Relaxed point defects in ZnMgAl2Ga2Te2Se6 (C2)

Each is one defect in a periodic cell, named by the atoms that it adds and removes. Nearby atoms may have rearranged, and its site needn't be the most stable one. Unless it was free, the lattice is the bulk crystal's, which may come from another functional.

Mg in place of one Te atom (Al8Ga8Mg5Se24Te7Zn4, charge +2), relaxed in r2SCAN+rVV10:
56
Lattice="-8.2416 0 7.9882 -8.1988 0 -8.0595 -0.0214 -11.0588 8.0238" pbc="T T T"
Se -8.203 -1.37 -5.993
Mg -8.196 -5.291 -4.155
Se -8.064 -6.798 -2.087
Se -12.254 -1.355 -2.082
Se -8.293 -1.357 -2.127
Se -4.238 -1.481 -1.874
Ga -6.348 -2.871 -1.627
Te -10.242 -3.876 -0.284
Al -8.068 -5.285 -0.242
Zn -12.281 -5.556 -0.068
Al -12.339 -0.027 -0.079
Mg -6.259 -2.869 1.467
Se -8.102 -6.644 1.722
Ga -6.213 -8.177 1.944
Se -12.418 -1.352 1.911
Se -4.162 -1.326 1.912
Ga -10.392 -2.632 1.969
Ga -2.055 -2.644 1.996
Se -8.29 -1.282 1.991
Se -4.109 -6.913 2.096
Se -12.355 -6.823 2.069
Se -10.139 -9.472 3.834
Mg -8.339 -5.367 3.927
Se -6.083 -4 3.886
Al -8.225 -10.957 3.965
Mg -12.358 -10.783 3.972
Se -6.328 -9.468 3.981
Al -4.068 -5.402 3.964
Al -12.397 -5.33 3.972
Se -10.441 -3.908 4
Se -2.2 -3.921 4.014
Mg -4.196 -10.957 4.083
Se -14.314 -3.891 4.119
Se -12.355 -6.909 5.831
Se -8.249 -1.344 5.838
Ga -10.242 -8.176 5.861
Se -8.177 -6.909 5.943
Se -4.089 -6.856 5.875
Ga -6.147 -2.531 5.921
Ga -1.971 -8.075 5.964
Te -14.403 -9.492 7.709
Te -10.303 -3.913 7.713
Zn -8.254 -10.972 7.849
Te -6.162 -9.412 7.781
Al -4.13 -11.009 7.93
Al -8.226 -5.545 7.904
Zn -11.893 -5.898 7.971
Zn -8.262 -0.008 7.964
Te -10.341 -9.445 8.124
Te -6.176 -3.951 8.102
Te -2.073 -9.423 8.188
Se -8.34 -6.865 9.887
Ga -6.245 -8.073 9.996
Al -8.237 -10.867 12.013
Se -10.222 -9.524 11.999
Se -6.337 -9.426 12.009

Mg in place of one Te atom (Al8Ga8Mg5Se24Te7Zn4, charge +4), loosely relaxed in r2SCAN+rVV10:
56
Lattice="-8.2416 0 7.9882 -8.1988 0 -8.0595 -0.0214 -11.0588 8.0238" pbc="T T T"
Se -8.169 -1.354 -6.012
Mg -8.298 -5.363 -4.041
Ga -6.128 -2.207 -2.618
Se -8.274 -1.319 -2.219
Se -12.238 -1.387 -2.075
Se -8.123 -6.96 -2.022
Se -4.012 -1.395 -2.023
Te -10.208 -3.907 -0.3
Al -12.339 -0.035 -0.102
Al -8.726 -5.94 -0.026
Se -12.43 -1.368 1.881
Se -4.021 -1.252 1.901
Ga -6.172 -8.238 1.967
Se -12.316 -6.856 2.023
Se -8.169 -6.845 1.999
Ga -10.429 -2.678 1.971
Ga -1.976 -2.695 2.002
Se -8.376 -1.217 1.967
Se -4.122 -6.913 2.09
Mg -6.198 -2.394 2.284
Se -10.153 -9.41 3.806
Al -8.257 -10.864 3.863
Mg -4.078 -10.829 3.917
Al -12.317 -5.391 3.937
Se -14.327 -4.027 3.919
Mg -12.302 -10.762 4.018
Se -6.291 -9.491 4.011
Mg -8.373 -5.353 4.049
Al -4.041 -5.437 3.97
Se -10.451 -3.885 4.025
Se -6.093 -4.086 4.092
Se -2.218 -3.903 4.051
Se -12.361 -6.915 5.819
Se -8.266 -1.347 5.83
Ga -10.235 -8.153 5.853
Ga -2.055 -8.172 5.891
Se -4.121 -6.88 5.874
Se -8.152 -6.932 6.003
Ga -6.154 -2.522 6.043
Te -14.388 -9.485 7.711
Te -10.284 -3.94 7.729
Zn -8.234 -10.919 7.81
Te -6.168 -9.385 7.753
Al -4.167 -10.974 7.894
Zn -8.237 -0.01 7.94
Zn -11.869 -5.93 7.965
Al -8.214 -5.569 7.962
Zn -4.156 -5.542 7.962
Te -10.346 -9.459 8.084
Te -2.086 -9.467 8.126
Te -6.201 -3.933 8.199
Se -8.323 -6.888 9.947
Ga -6.228 -8.085 10.02
Se -10.174 -9.439 11.855
Al -8.251 -10.838 12.025
Se -6.308 -9.465 12.005

Mg in place of one Te atom (Al8Ga8Mg5Se24Te7Zn4, charge -2), relaxed in r2SCAN+rVV10:
56
Lattice="-8.2416 0 7.9882 -8.1988 0 -8.0595 -0.0214 -11.0588 8.0238" pbc="T T T"
Se -8.275 -1.391 -6.048
Mg -8.116 -5.232 -3.954
Se -8.129 -1.399 -2.206
Se -12.273 -1.381 -2.073
Se -3.85 -1.264 -2.065
Se -8.059 -6.713 -1.875
Ga -5.851 -2.798 -1.462
Zn -4.991 -5.232 -0.223
Te -10.163 -4.028 -0.224
Zn -12.314 -5.456 -0.11
Al -12.334 -0.019 -0.089
Al -7.748 -5.297 0.246
Mg -6.376 -3.092 1.182
Se -4.224 -1.389 1.834
Ga -10.352 -2.665 1.92
Ga -2.114 -2.719 1.915
Se -12.373 -1.33 1.902
Se -8.315 -6.98 1.951
Se -12.36 -6.808 2
Se -4.201 -6.822 2.004
Se -8.281 -1.267 1.983
Ga -6.22 -8.135 2.088
Mg -12.357 -10.887 3.91
Se -10.181 -9.541 3.876
Al -4.084 -5.459 3.93
Al -12.383 -5.356 3.946
Mg -8.287 -5.401 3.927
Se -6.072 -3.987 3.878
Al -8.264 -11.018 3.959
Mg -4.062 -10.79 3.973
Se -6.325 -9.564 4.014
Se -10.403 -3.938 3.969
Se -2.214 -3.946 4.002
Se -14.216 -3.851 4.151
Ga -10.32 -8.1 5.837
Se -12.361 -6.837 5.812
Se -8.253 -1.323 5.825
Se -4.102 -6.862 5.883
Ga -6.171 -2.575 5.913
Ga -1.912 -7.98 5.997
Se -8.197 -6.898 6.006
Zn -8.294 -11.052 7.761
Te -14.389 -9.472 7.798
Te -6.175 -9.461 7.809
Te -10.492 -4.108 7.773
Al -4.083 -11.022 7.872
Al -8.346 -5.515 7.962
Te -10.334 -9.445 8.084
Te -6.251 -3.947 8.114
Te -2.073 -9.401 8.187
Ga -6.225 -8.079 10.019
Se -8.269 -6.791 10.004
Se -10.118 -9.357 11.946
Al -8.244 -10.857 11.975
Se -6.296 -9.461 12.028
Zn -8.281 -11.049 15.976

Mg in place of one Te atom (Al8Ga8Mg5Se24Te7Zn4, charge -4), loosely relaxed in r2SCAN+rVV10:
56
Lattice="-8.2416 0 7.9882 -8.1988 0 -8.0595 -0.0214 -11.0588 8.0238" pbc="T T T"
Se -8.087 -1.121 -6.091
Mg -8.236 -5.248 -4.016
Se -8.099 -1.363 -2.242
Se -12.341 -1.359 -2.068
Se -3.881 -1.237 -2.085
Se -8.122 -6.688 -1.876
Ga -5.798 -2.861 -1.441
Zn -4.945 -5.206 -0.237
Te -10.177 -4.013 -0.226
Zn -8.246 -10.884 -0.088
Al -4.122 -0.025 -0.1
Al -7.686 -5.219 0.223
Mg -6.337 -2.956 1.237
Se -4.236 -1.457 1.778
Se -8.316 -6.928 1.915
Ga -10.403 -2.659 1.933
Se -12.429 -1.302 1.897
Se -12.4 -6.789 1.999
Se -4.217 -6.765 2.045
Ga -0.718 -3.532 2.041
Se -8.34 -1.237 1.989
Ga -6.217 -8.078 2.086
Al -8.202 -10.953 3.938
Se -10.214 -9.585 3.865
Mg -8.35 -5.404 3.934
Se -6.156 -4.002 3.866
Mg -4.1 -10.759 3.976
Al -12.406 -5.371 3.97
Al -4.097 -5.411 3.998
Se -10.444 -3.929 3.995
Se -6.299 -9.448 4.06
Se -2.315 -3.952 4.171
Se -14.251 -3.921 4.206
Ga -10.349 -8.151 5.806
Se -12.367 -6.875 5.799
Se -4.207 -6.897 5.912
Ga -6.224 -2.588 5.898
Se -8.27 -1.258 5.857
Ga -1.991 -7.934 6.013
Se -8.24 -6.936 5.975
Zn -8.277 -11.033 7.729
Te -6.183 -9.447 7.772
Te -14.371 -9.34 7.751
Te -10.526 -4.054 7.847
Al -12.42 -11.045 7.921
Al -8.472 -5.55 7.939
Zn -4.13 -5.445 7.934
Te -10.358 -9.466 8.074
Te -6.32 -3.985 8.077
Te -2.158 -9.371 8.19
Se -8.326 -6.925 9.947
Ga -6.254 -8.113 9.996
Mg -4.175 -11.008 11.849
Al -8.268 -10.831 11.98
Se -6.286 -9.487 12.009
Se -10.156 -9.341 11.959

Mg in place of one Te atom (Al8Ga8Mg5Se24Te7Zn4, charge +1, atomic moments summing to 0.5 μB), relaxed in r2SCAN+rVV10:
56
Lattice="-8.2416 0 7.9882 -8.1988 0 -8.0595 -0.0214 -11.0588 8.0238" pbc="T T T"
Se -8.241 -1.359 -6.012
Mg -8.155 -5.255 -4.03
Se -8.24 -1.338 -2.162
Se -12.258 -1.383 -2.094
Se -8.061 -6.776 -1.971
Se -4.024 -1.325 -2.012
Ga -6.129 -2.661 -1.594
Te -10.185 -3.94 -0.259
Zn -12.277 -5.523 -0.081
Al -12.349 -0.045 -0.096
Al -8 -5.396 0.046
Mg -6.32 -3.047 1.201
Se -4.215 -1.365 1.85
Se -8.319 -6.906 1.896
Ga -10.373 -2.637 1.948
Se -12.409 -1.356 1.898
Ga -6.293 -8.198 1.996
Ga -2.096 -2.632 1.992
Se -8.265 -1.301 1.967
Se -4.199 -6.892 2.073
Se -12.364 -6.798 2.062
Se -10.176 -9.487 3.844
Se -6.099 -3.987 3.84
Mg -12.367 -10.85 3.922
Mg -8.316 -5.4 3.948
Al -8.247 -10.954 3.959
Mg -4.111 -10.849 3.985
Se -6.323 -9.502 4.004
Al -4.099 -5.395 3.957
Al -12.397 -5.301 3.97
Se -10.415 -3.92 3.989
Se -2.214 -3.932 4.002
Se -14.275 -3.851 4.168
Se -12.374 -6.903 5.817
Se -8.26 -1.335 5.817
Ga -10.273 -8.179 5.866
Se -4.088 -6.852 5.866
Ga -6.166 -2.547 5.886
Ga -1.939 -8.044 5.969
Se -8.2 -6.921 5.99
Te -14.402 -9.491 7.737
Te -10.327 -3.931 7.723
Zn -8.264 -10.982 7.832
Te -6.168 -9.414 7.793
Al -4.109 -10.998 7.893
Al -8.25 -5.55 7.947
Zn -12.015 -5.849 7.955
Te -10.359 -9.454 8.122
Te -6.199 -3.945 8.084
Te -2.079 -9.409 8.184
Ga -6.24 -8.07 10.013
Se -8.319 -6.822 9.964
Se -10.149 -9.437 11.95
Al -8.226 -10.872 11.974
Se -6.314 -9.443 12.016
Zn -8.295 -11.054 15.965

Mg in place of one Te atom (Al8Ga8Mg5Se24Te7Zn4, charge +3, atomic moments summing to 0.4 μB), relaxed in r2SCAN+rVV10:
56
Lattice="-8.2416 0 7.9882 -8.1988 0 -8.0595 -0.0214 -11.0588 8.0238" pbc="T T T"
Se -8.172 -1.36 -6.007
Mg -8.224 -5.303 -4.067
Se -8.268 -1.315 -2.158
Se -8.127 -6.941 -2.059
Se -12.238 -1.37 -2.08
Se -4.023 -1.368 -1.968
Ga -6.153 -2.522 -1.919
Te -10.215 -3.881 -0.306
Al -8.652 -5.859 -0.074
Al -12.33 -0.026 -0.096
Mg -6.204 -2.684 1.677
Se -12.427 -1.375 1.875
Se -4.083 -1.273 1.906
Ga -6.178 -8.239 1.961
Se -12.337 -6.814 2.037
Se -8.16 -6.809 1.959
Ga -10.399 -2.641 1.975
Ga -2.012 -2.65 2.003
Se -8.319 -1.253 1.969
Se -4.134 -6.895 2.078
Se -10.14 -9.455 3.819
Al -8.224 -10.917 3.92
Se -6.081 -3.997 3.925
Mg -4.146 -10.897 3.971
Mg -12.335 -10.775 3.994
Se -6.3 -9.475 4.011
Al -4.066 -5.409 3.958
Al -12.368 -5.344 3.955
Mg -8.335 -5.323 4.032
Se -10.443 -3.89 4.008
Se -2.208 -3.914 4.027
Se -14.307 -3.921 4.089
Ga -10.239 -8.16 5.845
Se -12.356 -6.906 5.817
Se -8.255 -1.34 5.826
Ga -2.053 -8.177 5.883
Se -4.118 -6.869 5.861
Se -8.16 -6.92 5.985
Ga -6.149 -2.52 5.953
Te -14.397 -9.493 7.707
Te -10.29 -3.918 7.728
Zn -8.267 -10.927 7.834
Te -6.163 -9.404 7.78
Al -4.121 -10.97 7.917
Al -8.226 -5.56 7.947
Zn -8.256 -0.013 7.948
Zn -11.896 -5.891 7.954
Zn -4.14 -5.538 7.957
Te -10.353 -9.426 8.105
Te -6.198 -3.932 8.137
Te -2.068 -9.421 8.155
Se -8.317 -6.859 9.944
Ga -6.228 -8.074 10.012
Se -10.202 -9.5 11.874
Al -8.231 -10.857 12.005
Se -6.319 -9.435 12.015

Mg in place of one Te atom (Al8Ga8Mg5Se24Te7Zn4, charge -1, atomic moments summing to 0.4 μB), loosely relaxed in r2SCAN+rVV10:
56
Lattice="-8.2416 0 7.9882 -8.1988 0 -8.0595 -0.0214 -11.0588 8.0238" pbc="T T T"
Se -8.277 -1.37 -6.036
Mg -8.14 -5.219 -3.98
Se -8.238 -1.329 -2.193
Se -12.249 -1.403 -2.095
Se -8.045 -6.785 -1.959
Se -3.922 -1.262 -2.036
Ga -6.042 -2.595 -1.508
Te -10.026 -4.066 -0.218
Zn -12.25 -5.453 -0.108
Al -12.325 -0.061 -0.1
Zn -4.93 -5.475 -0.028
Al -7.636 -5.449 0.133
Mg -6.276 -3.066 1.153
Se -8.256 -6.972 1.924
Ga -10.297 -2.683 1.912
Ga -2.124 -2.685 1.939
Se -12.345 -1.395 1.878
Se -4.216 -1.343 1.857
Se -4.138 -6.904 2.042
Se -12.366 -6.757 2.036
Se -8.23 -1.28 1.961
Ga -6.195 -8.183 2.099
Se -6.079 -3.997 3.83
Al -8.284 -10.965 3.946
Mg -4.066 -10.852 3.949
Mg -12.359 -10.848 3.933
Se -10.195 -9.47 3.877
Al -4.083 -5.45 3.925
Mg -8.298 -5.413 3.924
Se -6.311 -9.579 4.034
Al -12.399 -5.307 3.986
Se -10.394 -3.926 3.98
Se -2.227 -3.931 4.009
Se -14.253 -3.822 4.211
Se -12.409 -6.832 5.833
Se -8.257 -1.33 5.811
Ga -10.349 -8.089 5.877
Se -4.087 -6.851 5.877
Ga -6.168 -2.565 5.878
Ga -1.926 -8.018 5.963
Se -8.229 -6.898 6.007
Zn -8.288 -10.981 7.796
Te -14.376 -9.505 7.811
Te -6.17 -9.415 7.811
Te -10.575 -4.099 7.801
Al -4.089 -10.985 7.89
Al -8.388 -5.513 7.956
Te -10.367 -9.437 8.104
Te -6.256 -3.965 8.06
Te -2.068 -9.386 8.176
Ga -6.229 -8.039 10.02
Se -8.3 -6.783 9.996
Se -10.13 -9.408 11.928
Al -8.221 -10.866 11.962
Se -6.305 -9.437 12.018
Zn -8.291 -11.05 15.963

Mg in place of one Te atom (Al8Ga8Mg5Se24Te7Zn4, charge -3, atomic moments summing to 0.6 μB), relaxed in r2SCAN+rVV10:
56
Lattice="-8.2416 0 7.9882 -8.1988 0 -8.0595 -0.0214 -11.0588 8.0238" pbc="T T T"
Se -8.177 -1.294 -6.047
Mg -8.156 -5.263 -3.931
Se -8.114 -1.352 -2.215
Se -12.288 -1.36 -2.086
Se -3.884 -1.254 -2.073
Se -8.075 -6.743 -1.857
Ga -5.883 -2.806 -1.462
Te -10.191 -4.035 -0.287
Zn -5.001 -5.262 -0.228
Zn -8.2 -10.989 -0.059
Al -12.331 -0.025 -0.083
Al -7.755 -5.269 0.235
Mg -6.366 -3.088 1.195
Se -4.219 -1.424 1.821
Se -8.309 -6.971 1.945
Ga -2.011 -2.79 1.921
Ga -10.317 -2.711 1.91
Se -12.374 -1.357 1.885
Se -12.356 -6.781 2.001
Se -4.181 -6.79 2.028
Se -8.254 -1.238 1.982
Ga -6.196 -8.103 2.09
Al -8.203 -10.966 3.941
Mg -12.35 -10.904 3.862
Mg -4.054 -10.808 3.941
Se -10.173 -9.543 3.87
Mg -8.304 -5.405 3.933
Se -6.085 -3.99 3.901
Se -6.272 -9.504 4.037
Al -4.088 -5.466 3.987
Al -12.39 -5.362 3.975
Se -10.42 -3.954 4.014
Se -2.232 -3.986 4.109
Se -14.246 -3.879 4.158
Ga -10.345 -8.124 5.833
Se -12.409 -6.904 5.787
Se -8.248 -1.278 5.831
Se -4.159 -6.911 5.906
Ga -6.186 -2.564 5.924
Ga -1.946 -7.993 5.998
Se -8.212 -6.932 5.992
Te -10.533 -4.136 7.676
Zn -8.264 -11.035 7.781
Te -6.162 -9.45 7.814
Te -14.351 -9.432 7.797
Al -4.087 -11.046 7.892
Al -8.392 -5.518 7.926
Zn -4.137 -5.451 7.939
Te -10.329 -9.45 8.092
Te -6.29 -3.953 8.116
Te -2.086 -9.409 8.193
Ga -6.217 -8.06 10.014
Se -8.275 -6.784 9.987
Se -10.123 -9.361 11.931
Al -8.226 -10.834 11.96
Se -6.277 -9.443 12.024

Zn in place of one Se atom (Al8Ga8Mg4Se23Te8Zn5, charge +2), loosely relaxed in r2SCAN+rVV10:
56
Lattice="-8.2416 0 7.9882 -8.1988 0 -8.0595 -0.0214 -11.0588 8.0238" pbc="T T T"
Se -8.184 -1.297 -5.921
Zn -10.235 -2.736 -2.917
Se -12.291 -1.3 -2.154
Se -8.213 -1.255 -2.181
Ga -6.11 -2.611 -2.11
Se -8.175 -6.942 -2.044
Se -4.04 -1.398 -2.029
Te -10.267 -3.976 -0.357
Al -8.189 -5.582 -0.101
Zn -4.079 -5.445 -0.025
Al -4.092 -0.113 -0.003
Te -6.218 -3.927 0.103
Se -12.38 -1.361 1.839
Ga -6.233 -8.183 1.931
Se -8.293 -6.895 1.88
Ga -10.282 -2.519 1.908
Se -12.344 -6.866 2.022
Se -4.114 -6.922 2.044
Se -4.159 -1.372 2.02
Se -8.176 -1.339 2.011
Ga -2.056 -2.621 2.597
Mg -12.367 -10.712 3.832
Se -14.23 -3.874 3.827
Al -8.212 -10.803 3.896
Se -10.158 -9.392 3.889
Mg -16.077 -5.561 3.888
Al -12.3 -5.344 3.911
Mg -8.277 -5.323 3.911
Se -10.389 -3.891 3.899
Se -6.058 -3.92 3.858
Mg -4.148 -10.883 3.959
Se -6.275 -9.402 4.009
Al -4.602 -5.741 4.006
Se -8.258 -1.353 5.83
Ga -2.024 -8.245 5.921
Ga -10.253 -8.056 5.888
Se -12.323 -6.764 5.862
Ga -6.193 -2.608 5.902
Se -4.098 -6.896 5.954
Se -8.184 -6.804 6.001
Te -14.399 -9.518 7.708
Te -6.121 -9.501 7.75
Al -12.315 -11.048 7.93
Zn -8.243 -10.988 8.01
Al -8.289 -5.478 7.98
Zn -4.203 -5.516 8.022
Zn -8.259 -0.072 7.98
Te -10.318 -9.42 8.101
Te -6.217 -3.891 8.136
Te -2.101 -9.524 8.162
Te -10.287 -3.853 8.18
Se -8.339 -6.915 9.896
Ga -6.242 -8.145 9.959
Se -10.207 -9.501 11.878
Al -8.251 -10.911 11.953
Se -6.366 -9.409 12.01

Zn in place of one Se atom (Al8Ga8Mg4Se23Te8Zn5, charge +4), loosely relaxed in r2SCAN+rVV10:
56
Lattice="-8.2416 0 7.9882 -8.1988 0 -8.0595 -0.0214 -11.0588 8.0238" pbc="T T T"
Se -8.214 -1.291 -5.955
Mg -8.229 -5.249 -3.941
Ga -6.154 -2.583 -2.068
Se -8.275 -1.352 -2.131
Se -8.143 -6.925 -2.031
Se -12.246 -1.29 -2.007
Se -4.078 -1.349 -1.999
Te -10.261 -3.913 -0.239
Al -8.257 -5.583 -0.078
Zn -8.416 -0.091 -0.065
Zn -8.238 -11.006 -0.029
Al -4.06 -0.038 -0.035
Zn -12.272 -5.5 0.087
Zn -4.123 -5.471 0.056
Te -6.24 -3.944 0.146
Ga -6.207 -7.957 1.926
Se -4.231 -1.39 1.902
Se -12.522 -1.345 1.881
Se -8.34 -6.849 1.969
Ga -10.448 -2.541 1.975
Ga -2.108 -2.528 2.018
Se -12.31 -6.87 2.102
Se -4.076 -6.841 2.114
Se -8.308 -1.355 2.066
Mg -8.207 -4.657 3.217
Se -10.22 -9.414 3.838
Se -6.318 -9.514 3.886
Al -12.365 -5.303 3.943
Al -4.104 -5.261 3.915
Se -14.302 -3.879 3.893
Al -8.351 -10.948 4.016
Se -2.187 -3.853 4.034
Se -10.463 -3.838 4.022
Se -5.989 -3.826 3.996
Ga -10.843 -8.454 5.878
Zn -5.722 -8.368 5.874
Ga -1.955 -8.218 5.931
Se -12.455 -6.745 5.892
Se -4.001 -6.731 5.913
Se -8.264 -1.295 5.907
Ga -6.154 -2.463 5.971
Te -10.292 -3.892 7.734
Te -14.43 -9.391 7.771
Al -12.423 -11.014 7.987
Te -6.276 -9.563 8.035
Te -10.348 -9.377 8.184
Te -2.128 -9.421 8.199
Te -6.117 -3.897 8.157
Al -8.241 -5.151 8.52
Se -8.374 -6.881 10.059
Ga -6.231 -7.999 10.189
Mg -12.303 -10.932 11.946
Mg -4.204 -10.911 11.949
Se -10.209 -9.468 11.886
Al -8.278 -10.908 11.997
Se -6.34 -9.479 12.066

Zn in place of one Se atom (Al8Ga8Mg4Se23Te8Zn5, charge -2), relaxed in r2SCAN+rVV10:
56
Lattice="-8.2416 0 7.9882 -8.1988 0 -8.0595 -0.0214 -11.0588 8.0238" pbc="T T T"
Se -8.229 -1.35 -5.941
Mg -8.228 -5.243 -4.037
Se -8.263 -1.349 -2.092
Se -8.183 -6.84 -2.009
Ga -6.163 -2.593 -2.016
Se -12.281 -1.355 -2.03
Se -4.089 -1.328 -1.986
Te -10.211 -3.918 -0.184
Zn -12.31 -5.469 -0.031
Al -8.166 -5.549 0.023
Al -4.151 -0.003 0
Te -6.059 -4.035 0.113
Se -8.258 -6.928 1.932
Se -12.37 -1.303 1.927
Se -12.355 -6.846 2.004
Zn -3.974 -6.686 1.989
Ga -10.297 -2.542 2.005
Se -4.199 -1.337 1.976
Ga -5.943 -8.041 2.051
Ga -2.108 -2.617 2.061
Se -8.214 -1.278 2.054
Se -10.188 -9.516 3.945
Al -12.321 -5.334 3.879
Mg -8.158 -5.332 3.902
Se -14.263 -3.897 3.911
Al -8.249 -10.954 4.006
Mg -12.396 -10.833 3.975
Mg -4.216 -10.802 4.016
Al -3.896 -5.427 4.01
Se -5.957 -3.998 3.982
Se -10.374 -3.927 3.982
Se -6.397 -9.526 4.074
Se -2.099 -3.742 4.179
Se -12.365 -6.865 5.686
Se -8.263 -1.337 5.813
Ga -10.292 -8.09 5.887
Ga -6.166 -2.597 5.901
Ga -2.053 -8.097 6.03
Se -8.222 -6.836 6.013
Se -4.097 -6.822 6.014
Te -10.254 -3.782 7.735
Te -14.487 -9.521 7.769
Te -6.203 -9.429 7.815
Al -12.444 -11.041 7.942
Zn -12.148 -5.741 7.873
Zn -8.306 -10.99 7.979
Al -8.301 -5.458 7.972
Zn -8.257 -0.073 7.966
Te -10.412 -9.4 8.149
Te -2.099 -9.511 8.21
Te -6.213 -3.905 8.158
Ga -6.275 -8.063 10.019
Se -8.36 -6.809 9.959
Al -8.283 -10.854 11.984
Se -10.244 -9.435 11.986
Se -6.363 -9.406 12.034

Zn in place of one Se atom (Al8Ga8Mg4Se23Te8Zn5, charge -4), loosely relaxed in r2SCAN+rVV10:
56
Lattice="-8.2416 0 7.9882 -8.1988 0 -8.0595 -0.0214 -11.0588 8.0238" pbc="T T T"
Se -8.083 -1.194 -5.959
Mg -8.229 -5.322 -4.022
Ga -6.161 -2.555 -2.143
Se -12.386 -1.352 -2.121
Se -4.106 -1.273 -2.075
Se -8.182 -1.182 -2.144
Se -8.076 -7.058 -2.017
Te -10.329 -3.968 -0.792
Al -8.335 -5.527 -0.203
Zn -8.238 -10.99 -0.015
Zn -4.091 -5.414 0.03
Al -12.333 -0.175 -0.012
Te -6.282 -3.909 0.073
Se -8.378 -6.829 1.845
Se -4.191 -1.299 1.843
Ga -6.26 -8.052 1.946
Se -12.034 -1.52 1.879
Ga -9.69 -3.069 2.011
Se -4.241 -6.773 2.112
Se -12.288 -6.708 2.064
Se -7.942 -1.068 2.083
Ga -1.995 -2.569 2.792
Al -8.171 -10.814 3.926
Mg -8.534 -5.289 3.942
Se -6.334 -4 3.936
Se -14.282 -3.946 3.89
Se -10.182 -9.442 3.952
Se -6.25 -9.387 3.976
Al -12.34 -5.323 4.09
Al -4.206 -5.262 4.087
Se -10.562 -3.923 4.496
Zn -2.169 -4.147 4.563
Ga -2.088 -8.05 5.931
Se -4.272 -7.007 5.906
Ga -6.288 -2.588 5.858
Se -8.287 -1.194 5.852
Ga -10.355 -8.099 5.965
Se -12.453 -6.863 5.963
Se -8.29 -6.851 6.017
Te -14.332 -9.524 7.779
Te -6.156 -9.323 7.767
Zn -4.131 -5.513 7.872
Al -4.204 -11.039 7.956
Zn -8.185 -10.918 8.04
Al -8.334 -5.499 8.011
Te -10.383 -9.499 8.134
Te -2.145 -9.448 8.133
Te -6.244 -3.927 8.096
Te -10.272 -3.839 8.252
Ga -6.128 -8.046 10.014
Se -8.233 -6.885 9.959
Mg -12.341 -10.907 11.786
Mg -4.159 -10.881 11.88
Se -10.19 -9.428 11.939
Al -8.161 -10.744 11.967
Se -6.204 -9.311 12.076

Zn in place of one Se atom (Al8Ga8Mg4Se23Te8Zn5, charge +1, atomic moments summing to 0.5 μB), relaxed in r2SCAN+rVV10:
56
Lattice="-8.2416 0 7.9882 -8.1988 0 -8.0595 -0.0214 -11.0588 8.0238" pbc="T T T"
Se -8.079 -1.225 -5.965
Se -12.284 -1.387 -2.179
Se -8.243 -1.322 -2.212
Se -8.236 -6.853 -2.134
Ga -6.128 -2.576 -2.099
Se -4.037 -1.379 -2.03
Te -10.281 -4.018 -0.328
Al -8.173 -5.579 -0.118
Al -12.267 -0.032 -0.126
Zn -8.22 -0.009 -0.073
Al -4.067 -0.071 -0.019
Zn -4.062 -5.453 0.052
Te -6.202 -3.919 0.114
Se -12.389 -1.375 1.835
Se -8.23 -6.921 1.852
Ga -10.305 -2.569 1.925
Ga -6.102 -8.098 2.01
Se -4.093 -1.377 1.983
Se -8.217 -1.346 2.028
Se -12.364 -6.885 2.068
Se -4.036 -6.786 2.161
Ga -1.93 -2.559 2.389
Mg -12.356 -10.761 3.848
Mg -16.353 -5.309 3.842
Mg -4.137 -10.88 3.947
Al -8.188 -10.813 3.935
Se -10.155 -9.413 3.903
Al -12.345 -5.362 3.948
Mg -8.259 -5.373 3.908
Se -14.258 -3.884 3.86
Se -10.399 -3.941 3.921
Se -6.118 -3.933 3.896
Se -6.248 -9.401 4.041
Al -4.196 -5.365 4.15
Zn -2.524 -3.369 4.832
Ga -2.094 -8.166 5.927
Ga -10.263 -8.079 5.908
Se -12.32 -6.768 5.908
Ga -6.235 -2.61 5.89
Se -8.269 -1.299 5.878
Se -4.22 -6.96 5.956
Se -8.178 -6.86 5.997
Te -14.308 -9.443 7.746
Te -6.141 -9.512 7.813
Zn -16.421 -10.993 7.927
Zn -4.195 -5.597 8.012
Al -8.257 -5.507 7.956
Te -10.245 -3.85 8.036
Te -10.298 -9.458 8.118
Te -6.202 -3.917 8.131
Te -2.089 -9.466 8.168
Se -8.357 -6.876 9.918
Ga -6.268 -8.126 10.024
Se -10.214 -9.483 11.899
Al -8.273 -10.907 11.968
Se -6.361 -9.445 12.04

Zn in place of one Se atom (Al8Ga8Mg4Se23Te8Zn5, charge +3, atomic moments summing to 0.4 μB), loosely relaxed in r2SCAN+rVV10:
56
Lattice="-8.2416 0 7.9882 -8.1988 0 -8.0595 -0.0214 -11.0588 8.0238" pbc="T T T"
Se -8.196 -1.288 -5.941
Mg -8.235 -5.262 -4.067
Se -8.172 -6.875 -2.066
Ga -6.166 -2.578 -2.073
Se -8.269 -1.334 -2.133
Se -12.277 -1.319 -2.019
Se -4.082 -1.346 -2.001
Te -10.309 -3.905 -0.239
Al -8.281 -5.548 -0.096
Zn -8.233 -10.995 -0.008
Zn -4.167 -5.448 -0.007
Zn -8.426 -0.098 -0.04
Al -4.049 -0.051 -0.023
Zn -12.352 -5.449 0.117
Te -6.266 -3.913 0.147
Se -12.556 -1.373 1.839
Ga -6.203 -7.962 1.909
Se -8.342 -6.85 1.936
Ga -2.078 -2.555 2.028
Ga -10.458 -2.545 1.978
Se -4.163 -1.322 1.975
Se -12.329 -6.866 2.111
Se -4.096 -6.814 2.087
Se -8.315 -1.369 2.093
Mg -8.235 -4.751 3.326
Se -6.29 -9.5 3.883
Al -4.115 -5.265 3.911
Se -14.293 -3.904 3.908
Al -8.339 -10.912 4.017
Mg -12.316 -10.79 3.978
Se -10.126 -9.335 4.004
Al -12.366 -5.337 3.996
Se -2.187 -3.868 4.049
Se -10.48 -3.839 4.029
Se -6.007 -3.828 3.971
Zn -5.778 -8.323 5.884
Se -12.341 -6.805 5.911
Se -4.026 -6.714 5.926
Se -8.281 -1.284 5.923
Ga -1.972 -8.199 5.964
Ga -6.183 -2.495 5.98
Ga -10.263 -8.038 6.054
Te -14.429 -9.38 7.745
Te -10.328 -3.894 7.751
Al -12.417 -11.013 7.944
Te -6.265 -9.585 8.03
Al -8.389 -5.572 8.048
Te -6.319 -4.03 8.095
Te -10.356 -9.432 8.244
Te -2.135 -9.417 8.226
Se -8.385 -6.922 9.997
Ga -6.25 -8.01 10.177
Mg -12.311 -10.954 11.918
Se -10.222 -9.471 11.933
Al -8.278 -10.904 12.011
Se -6.341 -9.473 12.069
